Relaxed structures: amorphous Si75La19B6 oxynitride with 65% N

A learned potential made each cell by melting and quenching, and DFT then relaxed it at 0 K.

A cell of the glass, with its volume free (B2La8N38O20Si31), relaxed in r2SCAN+rVV10:
99
Lattice="11.0202 0 0 0 11.0202 0 0 0 11.0202" pbc="T T T"
N 11.018 9.23 0.027
Si 10.475 7.523 0.065
Si 4.653 10.284 0.198
N 1.03 4.52 0.344
N 6.253 0.049 0.359
N 4.789 4.11 0.354
La 6.949 8.142 0.754
N 1.627 0.258 0.998
Si 10.575 4.012 1.029
O 8.264 1.13 1.197
La 7.464 4.364 1.16
N 9.443 7.197 1.271
N 10.75 2.357 1.356
Si 0.601 10.053 1.419
Si 6.654 0.906 1.784
O 6.114 2.42 1.844
Si 4.648 3.349 1.83
La 2.956 7.449 1.84
N 4.055 10.397 1.894
Si 2.821 0.511 2.104
N 3.338 2.223 2.122
Si 9.805 1.287 2.183
O 10.312 10.704 2.165
O 1.305 8.876 2.252
O 9.906 4.77 2.365
Si 9.362 6.305 2.688
N 5.426 8.246 2.749
O 7.704 6.113 2.797
N 6.381 0.078 3.167
N 4.996 4.356 3.185
Si 5.126 9.836 3.209
N 2.055 6.091 3.607
O 2.247 0.673 3.708
O 9.408 1.428 3.71
Si 2.984 2.153 3.855
N 10.04 6.89 4.125
La 5.818 6.49 4.158
O 2.013 3.315 4.394
Si 0.774 6.865 4.514
Si 5.725 0.776 4.632
N 4.521 2.062 4.656
Si 4.954 3.718 4.8
N 4.793 10.359 4.845
La 10.822 10.753 4.845
Si 2.209 4.907 4.888
N 1.065 8.428 5.058
O 9.271 9.309 5.314
Si 9.265 7.715 5.448
N 6.974 1.218 5.634
O 7.592 7.448 5.633
N 3.742 4.717 5.684
N 0.912 5.56 5.789
B 8.249 1.133 5.98
N 6.137 4.128 5.986
Si 1.814 8.707 6.504
Si 4.618 10.078 6.548
N 9.353 1.154 6.718
Si 5.031 5.185 6.747
N 5.209 6.821 6.665
N 9.898 7.028 6.909
Si 6.543 7.797 6.906
N 3.392 9.016 6.858
O 6.067 9.331 6.99
O 0.989 10.135 6.978
Si 0.402 6.215 7.259
N 4.63 0.486 7.5
O 1.492 7.427 7.586
La 6.265 2.318 7.697
Si 8.979 6.911 8.318
Si 9.51 1.314 8.401
N 7.28 7.348 8.364
Si 1.155 10.622 8.533
O 2.027 0.993 8.603
O 5.556 4.941 8.598
N 8.506 5.205 8.575
O 10.255 2.765 8.725
Si 3.719 1.092 8.755
N 0.195 5.332 8.772
La 3.759 7.75 8.818
N 4.097 2.723 8.991
N 10.508 10.979 9.008
Si 6.974 5.799 9.08
N 8.015 1.34 9.267
Si 9.836 4.301 9.253
N 1.897 9.38 9.392
N 3.027 5.394 9.518
N 9.686 7.899 9.541
Si 4.196 4.201 9.804
Si 9.865 9.61 9.818
Si 1.428 5.536 10.065
O 3.876 0.344 10.25
B 1.204 8.617 10.274
Si 7.728 0.441 10.606
O 8.47 10.002 10.578
O 6.783 6.028 10.667
N 1.171 7.19 10.706
N 4.811 8.672 10.796
La 1.682 2.27 10.865
N 9.368 4.237 10.863

A cell of the glass, with its volume free (B3La8N39O22Si32), relaxed in r2SCAN+rVV10:
104
Lattice="10.9683 0 0 0 10.9683 0 0 0 10.9683" pbc="T T T"
N 2.166 4.342 0.122
O 7.693 7.67 0.114
O 7.588 10.003 0.057
Si 7.704 0.709 0.177
Si 6.522 4.215 0.213
Si 4.767 1.614 0.315
N 4.997 3.378 0.283
Si 6.176 7.2 0.579
Si 2.369 6.001 0.65
Si 0.741 3.638 0.784
Si 1.032 8.41 0.872
N 0.687 1.889 1.003
N 2.76 8.69 1.038
Si 3.581 3.936 1.088
N 0.896 6.679 1.271
N 8.139 1.131 1.733
O 7.175 4.276 1.752
N 3.587 5.559 1.798
N 5.226 1.122 1.912
O 10.944 9.165 1.89
O 6.001 7.559 2.094
La 8.502 9.106 2.101
N 3.088 2.861 2.329
N 0.601 4.258 2.424
O 2.984 0.104 2.732
Si 6.746 1.041 2.771
Si 0.39 5.97 2.776
Si 3.867 1.444 2.891
La 4.476 9.232 2.909
La 9.422 2.889 3.296
Si 6.64 4.02 3.324
O 6.765 10.442 3.28
Si 1.823 3.404 3.364
O 9.823 5.788 3.387
La 0.925 10.688 3.363
Si 3.813 5.503 3.508
O 5.128 4.518 3.6
N 6.951 2.419 3.784
O 1.053 6.869 3.95
N 8.441 7.907 4.111
N 1.088 2.17 4.245
N 2.522 4.659 4.295
N 3.825 7.058 4.287
O 4.296 1.508 4.425
N 7.64 4.906 4.407
Si 8.702 6.305 4.522
O 6.071 8.227 4.55
B 7.393 8.526 4.858
N 2.244 9.056 4.891
Si 2.233 7.349 5.01
N 10.136 10.508 5.089
Si 5.059 7.379 5.523
O 9.409 2.326 5.714
O 2.34 0.353 5.842
Si 1.778 1.94 5.819
Si 2.024 4.705 5.978
N 7.658 9.284 6.042
B 1.984 9.913 5.973
La 5.121 2.62 6.084
Si 7.065 5.21 6.091
N 5.519 5.874 6.06
Si 10.164 0.839 6.2
O 0.325 4.421 6.166
N 8.481 6.183 6.299
Si 9.343 9.545 6.312
N 2.746 3.199 6.498
N 2.232 6.354 6.466
Si 10.428 3.206 6.823
N 0.456 1.774 6.913
N 5.084 8.319 6.973
O 1.396 9.569 7.146
O 9.873 8.198 7.164
Si 6.613 8.93 7.347
N 6.689 4.163 7.36
N 9.491 10.844 7.451
Si 8.858 6.964 7.813
O 4.706 1.034 7.917
N 7.323 1.638 8.013
N 9.409 3.509 8.127
Si 7.704 3.277 8.334
La 5.068 6.256 8.374
La 1.032 7.632 8.424
La 2.495 0.272 8.486
N 7.405 7.783 8.456
Si 8.443 0.449 8.55
N 6.878 10.191 8.617
Si 6.028 0.775 8.745
N 9.738 6.124 8.984
O 3.083 9.061 9.176
Si 9.428 4.562 9.548
N 0.893 1.19 9.734
Si 7.021 8.819 9.927
N 7.706 3.957 9.954
N 9.03 1 10.077
O 3.034 6.747 10.258
O 0.508 8.626 10.344
N 6.139 1.092 10.403
Si 10.523 1.833 10.506
N 5.345 8.281 10.454
Si 3.573 8.405 10.542
N 10.345 3.638 10.703
N 3.192 1.25 10.829
B 1.767 1.387 10.893
O 5.927 5.735 10.889

A cell of the glass, with its volume free (B2La8N38O20Si31), relaxed in r2SCAN+rVV10:
99
Lattice="10.8406 0 0 0 10.8406 0 0 0 10.8406" pbc="T T T"
N 5.995 1.494 0.069
O 5.86 9.382 0.087
Si 4.008 4.207 0.171
N 3.476 10.763 0.214
Si 10.822 6.195 0.261
O 8.491 0.938 0.616
O 3.614 2.624 0.556
O 3.646 7.994 0.69
Si 9.888 1.855 1.047
O 8.243 9.088 0.96
N 10.575 7.699 1.066
Si 7.003 1.005 1.321
O 4.21 5.387 1.272
N 0.849 5.337 1.445
Si 6.668 9.018 1.408
Si 4.471 6.974 1.715
N 0.023 0.698 1.786
N 6.077 7.5 1.918
Si 9.366 8.424 1.943
N 9.565 3.275 2.036
N 7.238 5.042 2.185
N 6.399 10.522 2.206
La 2.318 1.078 2.447
N 7.106 2.162 2.512
Si 0.101 4.251 2.504
Si 7.982 3.669 2.569
Si 7.104 6.475 2.942
La 1.254 7.137 2.965
N 8.369 7.597 3.104
N 1.264 3.221 3.186
Si 10.429 0.187 3.341
N 3.912 7.081 3.374
N 9.977 9.352 3.371
N 3.984 9.775 3.391
Si 5.243 0.063 3.451
O 4.434 1.561 3.576
N 10.379 5.341 3.774
B 4.461 8.576 3.947
Si 7.561 1.534 4.024
O 0.976 0.24 4.227
N 9.265 1.164 4.215
N 7.939 3.388 4.414
Si 3.992 5.591 4.424
N 4.965 4.123 4.522
Si 8.963 8.393 4.477
N 6.69 6.176 4.639
N 6.462 0.414 4.663
B 10.001 6.171 4.701
Si 1.488 3.693 4.772
Si 4.314 2.554 4.934
N 2.274 5.325 4.89
N 5.525 8.644 4.97
Si 9.407 2.616 5.144
Si 6.658 4.507 5.09
O 2.714 2.71 5.308
N 9.762 7.251 5.504
O 8.103 9.321 5.54
N 0.003 3.315 5.74
Si 6.534 9.906 5.69
Si 5.831 7.168 5.804
N 4.322 6.37 5.917
O 1.901 7.957 6.135
Si 2.61 6.496 6.228
N 5.024 2.111 6.335
La 0.569 10.097 6.339
O 8.505 2.122 6.461
N 6.854 4.453 6.77
N 6.488 7.578 7.279
N 6.119 10.431 7.317
Si 10.725 3.056 7.484
Si 7.805 3.254 7.452
La 4.464 4.215 7.644
Si 5.426 1.222 7.672
O 10.706 1.386 7.675
N 2.6 5.922 7.766
La 8.781 7.278 8.001
O 9.953 9.252 8.044
O 1.816 10.339 8.104
N 9.278 3.796 8.225
N 1.249 3.603 8.268
Si 5.983 8.878 8.277
N 6.812 2.207 8.422
La 2.127 8.173 8.788
La 8.649 0.075 8.925
N 4.221 1.582 8.862
Si 1.673 5.103 8.909
N 4.434 8.773 8.997
O 7.461 8.981 9.071
La 1.633 1.421 9.304
N 0.763 6.342 9.601
O 2.952 4.646 9.908
Si 6.514 2.82 9.988
Si 9.39 3.793 9.977
O 5.387 4.045 10.085
N 10.401 2.478 10.408
Si 4.358 1.266 10.525
O 7.862 3.473 10.508
O 9.49 5.327 10.567
Si 4.292 9.301 10.616

A cell of the glass, with its volume free (B3La7N38O20Si31), relaxed in r2SCAN+rVV10:
99
Lattice="10.7508 0 0 0 10.7508 0 0 0 10.7508" pbc="T T T"
O 4.973 4.091 0.012
O 7.688 10.645 0.23
Si 9.376 3.703 0.523
Si 8.241 6.366 0.493
Si 2.24 6.889 0.481
N 0.468 10.461 0.597
N 6.661 5.884 0.658
Si 1.543 0.985 1.037
La 4.248 9.286 0.953
N 8.207 8.057 1.058
N 5.906 1.272 1.236
N 9.421 5.332 1.214
N 1.738 5.445 1.187
B 6.84 0.218 1.336
N 3.178 0.734 1.399
N 2.367 8.233 1.523
O 9.147 2.819 1.961
La 6.669 3.884 2.028
Si 0.272 5.55 1.979
Si 4.455 1.371 2.237
N 0.689 1.62 2.418
Si 7.261 8.382 2.415
O 5.704 7.807 2.517
N 6.993 10.074 2.49
La 9.909 10.507 2.455
O 4.442 2.957 2.674
N 0.212 7.007 2.921
Si 10.478 2.844 3.021
O 0.291 4.334 3.044
Si 1.631 8.091 3.018
B 4.022 4.172 3.281
N 4.989 5.206 3.336
O 4.793 0.368 3.533
O 8.312 8.091 3.611
Si 4.908 6.865 3.651
O 2.789 4.199 3.84
N 0.859 9.395 3.819
Si 6.374 0.112 3.944
N 3.162 7.486 3.902
N 7.219 1.538 3.986
Si 9.633 7.173 3.973
O 8.883 5.71 4.171
N 9.659 2.918 4.582
B 2.995 6.801 5.04
Si 8.17 2.243 5.095
N 5.761 7.129 5.057
Si 9.156 4.477 5.193
Si 0.405 9.21 5.421
N 6.606 9.954 5.446
O 7.62 3.823 5.522
Si 2.655 4.291 5.459
N 10.071 7.846 5.48
O 1.122 4.002 5.756
N 3.012 5.925 6.021
Si 6.367 8.312 6.05
N 3.855 3.39 6.154
La 5.643 5.045 6.318
O 1.821 8.95 6.356
N 0.095 10.696 6.379
O 5.568 1.516 6.544
Si 6.819 0.469 6.628
N 8.318 1.323 6.567
N 9.742 5.205 6.625
Si 9.383 6.935 6.788
N 7.693 7.424 7.022
Si 4.045 2.02 7.058
Si 0.38 4.244 7.192
Si 1.601 10.385 7.2
N 2.849 0.737 7.349
Si 9.907 1.139 7.274
N 5.346 8.388 7.479
N 10.715 2.655 7.675
O 10.5 7.34 7.894
O 1.432 4.923 8.223
La 2.455 7.224 8.168
O 6.681 10.702 8.174
Si 6.538 7.32 8.377
N 5.874 5.802 8.685
Si 5.54 9.59 8.694
O 1.293 9.791 8.722
N 4.189 2.32 8.752
N 9.992 0.763 8.985
Si 3.231 0.925 9.097
Si 0.222 2.15 9.334
Si 10.261 7.432 9.508
N 4.261 10.322 9.498
N 6.597 8.559 9.648
La 6.331 2.095 9.681
O 8.885 6.515 9.716
N 9.545 8.987 9.697
Si 10.749 10.183 9.756
N 1.82 1.556 9.982
N 1.053 7.255 10.054
La 2.555 3.991 10.259
Si 5.32 5.679 10.349
N 3.77 6.609 10.371
Si 8.029 9.088 10.439
N 0 3.332 10.464
O 7.927 3.42 10.596

A cell of the glass, with its volume free (B2La8N38O20Si31), relaxed in r2SCAN+rVV10:
99
Lattice="10.7733 0 0 0 10.7733 0 0 0 10.7733" pbc="T T T"
N 6.151 2.725 0.162
O 5.979 5.452 0.201
O 5.99 0.046 0.314
La 7.206 8.586 0.266
O 0.176 9.729 0.419
La 1.175 2.637 0.508
O 9.172 1.148 0.551
Si 1.103 8.409 0.76
N 4.619 7.743 1.078
Si 9.947 10.691 1.366
N 2.509 4.728 1.543
Si 8.944 4.169 1.588
N 0.481 7.103 1.635
O 2.303 9.188 1.692
O 8.854 5.86 1.891
N 8.768 9.66 1.957
N 10.212 3.21 2.08
O 2.985 2.097 2.199
N 0.228 0.849 2.345
O 7.513 3.86 2.294
La 6.157 6.061 2.442
Si 3.566 8.177 2.36
La 6.485 1.853 2.496
Si 1.635 5.951 2.474
Si 3.282 3.628 2.694
Si 10.033 6.673 2.742
B 10.561 2.129 2.914
N 2.74 6.96 3.219
N 6.788 8.366 3.264
N 4.892 3.728 3.411
N 0.293 5.533 3.512
Si 8.389 9.026 3.472
N 4.014 9.234 3.627
La 2.074 0.019 3.656
O 2.36 4.018 3.989
N 9.393 7.676 3.958
Si 5.599 9.178 4.163
O 6.098 10.759 4.342
N 10.751 2.378 4.372
N 7.865 1.851 4.683
N 8.689 10.051 4.85
Si 1.395 3.139 4.943
Si 5.203 4.449 4.888
Si 10.524 5.046 5.029
N 4.861 6.074 4.984
N 8.937 4.331 5.073
O 2.454 1.904 5.17
Si 9.222 2.634 5.23
Si 7.411 0.369 5.318
B 7.723 4.904 5.543
N 7.6 6.339 5.616
Si 9.101 7.229 5.646
La 2.659 7.273 5.564
O 5.614 8.488 5.719
N 0.851 9.695 5.715
N 6.449 4.144 6.037
Si 5.999 6.93 5.974
N 0.947 4.265 6.088
N 10.483 6.351 6.113
Si 9.882 9.749 6.118
N 3.672 0.081 6.61
Si 2.849 1.549 6.705
O 9.777 2.562 6.785
N 9.017 8.4 6.826
N 6.781 0.14 6.93
Si 1.948 10.121 7.001
O 3.539 2.897 7.215
N 9.587 0.12 7.367
Si 0.543 5.41 7.351
N 1.441 1.003 7.52
O 5.728 6.414 7.512
Si 5.161 10.722 7.577
Si 10.551 1.457 7.686
Si 6.184 4.812 7.662
N 2.473 8.881 7.937
N 1.874 6.224 7.97
Si 8.045 0.012 8.174
O 10.28 4.861 8.477
Si 9.116 8.134 8.59
O 5.22 9.429 8.563
N 7.457 4.5 8.723
Si 1.501 7.737 8.699
O 10.745 8.238 8.724
N 4.887 1.241 8.85
Si 4.096 2.796 8.767
N 5.046 4.195 8.801
N 7.712 1.404 9.177
O 10.386 2.005 9.242
N 8.194 9.444 9.181
Si 8.902 5.187 9.337
N 8.632 6.828 9.564
O 2.922 3.078 9.833
Si 6.195 1.305 10.037
Si 8.94 2.184 10.078
Si 6.336 4.146 10.051
La 3.762 9.645 10.181
La 3.559 5.791 10.286
N 2.064 7.77 10.305
N 8.996 3.903 10.627
